Computed properties of FrInCu2S2 (C2/m)

FrInCu2S2 was modelled from FrAuCu2S2 (C2/m; itself a constructed crystal) by replacing Au by In.

Method
We optimised the atoms and lattice with plane-wave PBEsol in VASP, keeping the symmetry. We then ran the hybrid HSE06 (VASP) on the result. For comparison we relaxed it with BEEF-vdW (VASP).

Computing times, on virtual CPUs of a shared Intel Xeon server
Method | k-points | One run
PBEsol (VASP) | 8×8×6 | 4.2 min on 2 CPUs
BEEF-vdW (VASP) | 8×8×6 | 2.9 min on 4 CPUs
HSE06 (VASP) | 8×8×6 | 62 min on 16 CPUs
One run is the wall time to compute the 6-atom cell from scratch, at fixed geometry with those k-points, plus any analysis of its bands, orbitals and charges, which differs between methods. HSE06 (VASP) takes its exact exchange from every second k-point along each axis.

An atom moved by 0.8 Å as the cell relaxed, so its bonds may not be those that it was built with. The cell's proportions changed by 54% as it relaxed. The formation energy's elemental references include the S8 molecule. BEEF-vdW is a GGA with nonlocal correlation for dispersion forces, fitted with surface chemistry in mind. BEEF-vdW typically makes a semiconductor's gap 0.9 eV too narrow.

Structure
The crystal is monoclinic, C2/m (No. 12), with a = 9.899 Å, b = 5.053 Å, c = 7.534 Å, β = 112.1°. Its sites are S 4i (0.232, 0, 0.722); Cu 4f (1/4, 1/4, 1/2); In 2d (0, 1/2, 1/2); Fr 2a (0, 0, 0).

Properties
Property | PBEsol | HSE06 | BEEF-vdW
Band gap (eV) | 0.25 | 0.79 | 0.95
Formation energy (eV/atom) | −0.421 | n/a | −0.530
Volume per atom (Å³) | 29.10 | n/a | 32.82

The PBEsol gap is so narrow that the bands may be crossed or inverted. The machine-learned potential PET-MAD-S 1.6 has no result, as it relaxes the parent to another structure.